Relaxed crystal structures

CaSnAs (P4/nmm), relaxed in r2SCAN+rVV10:
{"group": "P4/nmm", "origin": 2, "cell": {"a": 4.235, "c": 8.944}, "sites": [["Ca", "2c", 0.25, 0.25, 0.1628], ["Sn", "2c", 0.25, 0.25, 0.5456], ["As", "2c", 0.25, 0.25, 0.8313]]}

AuSn5As4 (I4/mmm), relaxed in r2SCAN+rVV10:
{"group": "I4/mmm", "cell": {"a": 4.034, "c": 28.614}, "sites": [["Au", "2a", 0, 0, 0], ["Sn", "2b", 0, 0, 0.5], ["Sn", "4e", 0, 0, 0.0992], ["Sn", "4e", 0, 0, 0.3001], ["As", "4e", 0, 0, 0.1992], ["As", "4e", 0, 0, 0.3986]]}
